Relaxed structures: Fm-3m CdF2(110) on I41/a SrZnF4(001)

3 cells of CdF2(110) on 2 of SrZnF4(001), with [001] along [100]; the film is strained by +0.9% and −4.9% in the plane and +3.1% along its normal. The learned potential PET-MAD placed the film on the substrate, for up to three pairs of terminations. DFT then relaxed up to 6 Å on each side of the interface, with the rest of the substrate held and the rest of the film rigid, and the same atoms of each slab alone.

The interface (30 Cd, 116 F, 14 Sr and 14 Zn atoms), relaxed in r2SCAN+rVV10:
174
Lattice="5.4266 0 0 0 10.8533 0 0 0 51.84" pbc="T T F"
F 4.369 1.279 6.633
F 1.059 4.148 6.634
F 4.369 6.706 6.633
F 1.059 9.575 6.634
Zn 5.425 0 7.531
Zn 5.425 5.427 7.531
Sr 2.713 2.712 7.587
Sr 2.713 8.139 7.587
F 1.378 0.928 8.53
F 4.059 4.487 8.539
F 1.378 6.354 8.53
F 4.059 9.914 8.539
F 4.037 1.826 9.499
F 1.401 3.589 9.505
F 4.037 7.252 9.499
F 1.401 9.016 9.505
Zn 0 2.714 10.475
Sr 2.713 5.425 10.461
Zn 0 8.14 10.475
Sr 2.713 10.851 10.461
F 0.899 1.335 11.462
F 4.529 4.092 11.463
F 0.899 6.761 11.462
F 4.529 9.519 11.463
F 3.623 1.348 12.362
F 1.803 4.079 12.362
F 3.623 6.774 12.362
F 1.803 9.505 12.362
Sr 0 0 13.365
Zn 2.713 2.713 13.365
Sr 0 5.427 13.365
Zn 2.713 8.14 13.365
F 1.348 1.803 14.367
F 4.079 3.623 14.367
F 1.348 7.23 14.367
F 4.079 9.05 14.367
F 4.079 0.91 15.25
F 1.348 4.517 15.25
F 4.079 6.337 15.25
F 1.348 9.943 15.25
Zn 2.713 0 16.252
Sr 0 2.713 16.252
Zn 2.713 5.427 16.252
Sr 0 8.14 16.252
F 1.803 1.366 17.255
F 3.623 4.061 17.255
F 1.803 6.792 17.255
F 3.623 9.488 17.255
F 4.517 1.366 18.137
F 0.91 4.061 18.137
F 4.517 6.792 18.137
F 0.91 9.488 18.137
Zn 0 0 19.14
Sr 2.713 2.713 19.14
Zn 0 5.427 19.14
Sr 2.713 8.14 19.14
F 1.366 0.91 20.142
F 4.061 4.517 20.142
F 1.366 6.337 20.142
F 4.061 9.943 20.142
F 4.068 1.766 21.004
F 1.361 3.668 21
F 4.211 7.211 20.961
F 1.221 9.062 20.988
Zn 0.005 2.712 21.936
Sr 2.831 5.519 21.987
Sr 2.613 10.762 21.997
Zn 0.007 8.097 22.194
F 1.497 7.21 23.02
F 4.054 9.148 23.017
F 1.133 1.61 23.081
F 4.313 3.835 23.073
F 3.77 1.158 23.692
F 1.677 4.289 23.678
F 4.205 6.678 23.853
F 1.393 9.667 23.97
Zn 2.732 2.728 24.135
Zn 2.78 8.166 24.411
Sr 0.01 0.447 25.302
Sr 0.064 5.014 25.316
F 2.079 6.668 25.54
F 1.404 2.537 25.601
F 4.067 2.949 25.592
F 3.559 9.595 25.572
F 1.386 0.682 27.412
F 4.144 0.873 27.415
F 1.371 4.595 27.417
F 4.135 4.766 27.429
Cd 2.752 2.727 27.466
F 1.362 8.258 27.627
Cd 2.672 6.436 27.708
F 4.161 8.039 27.652
Cd 2.85 9.868 27.694
Cd 0.074 0.924 29.412
F 1.429 2.719 29.356
F 4.079 2.733 29.362
Cd 0.012 4.528 29.422
F 1.373 6.31 29.547
Cd 0.048 8.154 29.507
F 4.142 10 29.541
F 4.057 6.307 29.607
F 1.459 9.994 29.592
F 1.364 0.966 31.434
F 4.152 0.953 31.414
Cd 2.758 2.725 31.425
F 1.365 4.496 31.413
F 4.151 4.484 31.441
Cd 2.755 6.324 31.482
F 1.379 8.14 31.462
F 4.137 8.168 31.462
Cd 2.76 9.982 31.478
Cd 0.044 0.918 33.396
F 1.427 2.728 33.396
F 4.088 2.728 33.395
Cd 0.044 4.536 33.396
F 1.427 6.346 33.396
F 4.088 6.346 33.395
Cd 0.044 8.154 33.396
F 1.427 9.963 33.396
F 4.088 9.963 33.395
F 1.374 0.919 35.357
F 4.14 0.919 35.357
Cd 2.757 2.727 35.358
F 1.374 4.537 35.357
F 4.14 4.537 35.357
Cd 2.757 6.345 35.358
F 1.374 8.155 35.357
F 4.14 8.155 35.357
Cd 2.757 9.962 35.358
Cd 0.044 0.918 37.319
F 1.427 2.728 37.319
F 4.088 2.728 37.318
Cd 0.044 4.536 37.319
F 1.427 6.346 37.319
F 4.088 6.346 37.318
Cd 0.044 8.154 37.319
F 1.427 9.963 37.319
F 4.088 9.963 37.318
F 1.374 0.919 39.28
F 4.14 0.919 39.28
Cd 2.757 2.727 39.281
F 1.374 4.537 39.28
F 4.14 4.537 39.28
Cd 2.757 6.345 39.281
F 1.374 8.155 39.28
F 4.14 8.155 39.28
Cd 2.757 9.962 39.281
Cd 0.044 0.916 41.201
F 1.429 2.725 41.236
F 4.086 2.725 41.234
Cd 0.044 4.534 41.201
F 1.429 6.342 41.236
F 4.086 6.343 41.234
Cd 0.044 8.151 41.201
F 1.429 9.96 41.236
F 4.086 9.961 41.234
F 1.395 0.917 43.151
F 4.125 0.917 43.152
F 1.395 4.535 43.151
F 4.125 4.535 43.152
F 1.395 8.152 43.151
F 4.125 8.152 43.152
Cd 2.761 2.726 43.292
Cd 2.761 6.344 43.292
Cd 2.761 9.962 43.292
Cd 0.047 0.921 44.993
Cd 0.047 4.539 44.993
Cd 0.047 8.157 44.993
F 1.358 2.73 45.191
F 4.159 2.731 45.199
F 1.358 6.347 45.191
F 4.159 6.349 45.199
F 1.358 9.965 45.191
F 4.159 9.966 45.199

The strained slab of Fm-3m CdF2(110) alone (30 Cd and 60 F atoms), relaxed in r2SCAN+rVV10:
90
Lattice="5.4266 0 0 0 10.8533 0 0 0 32" pbc="T T F"
F 1.441 0.923 7.151
F 4.065 0.923 7.152
F 1.441 4.54 7.15
F 4.066 4.54 7.151
F 1.441 8.159 7.15
F 4.065 8.158 7.151
Cd 2.754 2.732 7.353
Cd 2.754 6.349 7.352
Cd 2.754 9.967 7.353
Cd 0.04 0.923 9.062
Cd 0.04 4.54 9.062
Cd 0.04 8.158 9.062
F 1.405 2.732 9.18
F 4.101 2.732 9.181
F 1.405 6.349 9.18
F 4.101 6.349 9.181
F 1.405 9.967 9.18
F 4.101 9.967 9.181
F 1.366 0.923 11.095
F 4.139 0.923 11.095
Cd 2.753 2.732 11.134
F 1.366 4.541 11.095
F 4.139 4.541 11.095
Cd 2.753 6.35 11.134
F 1.365 8.159 11.095
F 4.14 8.159 11.095
Cd 2.753 9.967 11.134
Cd 0.039 0.922 13.058
F 1.422 2.732 13.057
F 4.083 2.732 13.057
Cd 0.039 4.54 13.058
F 1.422 6.349 13.057
F 4.083 6.349 13.057
Cd 0.039 8.157 13.058
F 1.422 9.967 13.057
F 4.083 9.967 13.057
F 1.37 0.923 15.018
F 4.135 0.923 15.019
Cd 2.753 2.731 15.019
F 1.37 4.54 15.018
F 4.135 4.541 15.019
Cd 2.753 6.348 15.019
F 1.37 8.158 15.018
F 4.135 8.158 15.019
Cd 2.753 9.966 15.019
Cd 0.039 0.922 16.981
F 1.422 2.732 16.98
F 4.083 2.732 16.98
Cd 0.039 4.54 16.981
F 1.422 6.349 16.98
F 4.083 6.349 16.98
Cd 0.039 8.157 16.981
F 1.422 9.967 16.98
F 4.083 9.967 16.98
F 1.37 0.923 18.942
F 4.135 0.923 18.942
Cd 2.753 2.731 18.942
F 1.37 4.54 18.942
F 4.135 4.541 18.942
Cd 2.753 6.348 18.942
F 1.37 8.158 18.942
F 4.135 8.158 18.942
Cd 2.753 9.966 18.942
Cd 0.04 0.919 20.863
F 1.424 2.728 20.898
F 4.082 2.729 20.896
Cd 0.04 4.537 20.863
F 1.424 6.346 20.898
F 4.082 6.346 20.896
Cd 0.04 8.155 20.863
F 1.424 9.964 20.898
F 4.082 9.964 20.896
F 1.391 0.92 22.812
F 4.121 0.921 22.814
F 1.391 4.538 22.812
F 4.121 4.538 22.814
F 1.391 8.156 22.812
F 4.121 8.156 22.814
Cd 2.756 2.73 22.954
Cd 2.756 6.347 22.954
Cd 2.756 9.965 22.954
Cd 0.042 0.925 24.654
Cd 0.042 4.543 24.654
Cd 0.042 8.161 24.654
F 1.354 2.733 24.853
F 4.154 2.735 24.861
F 1.354 6.351 24.853
F 4.154 6.352 24.861
F 1.354 9.969 24.853
F 4.154 9.97 24.861
